Relaxed crystal structures

Mn5Ge3 (P63/mcm), relaxed in r2SCAN:
{"group": "P6_3/mcm", "cell": {"a": 7.19, "c": 5.002}, "sites": [["Mn", "4d", "1/3", "2/3", 0], ["Mn", "6g", 0.2413, 0, 0.25], ["Ge", "6g", 0.6052, 0, 0.25]]}

Mn5Sn3 (P63/mcm), relaxed in r2SCAN:
{"group": "P6_3/mcm", "cell": {"a": 7.958, "c": 5.297}, "sites": [["Mn", "4d", "1/3", "2/3", 0], ["Mn", "6g", 0.2128, 0, 0.25], ["Sn", "6g", 0.6033, 0, 0.25]]}
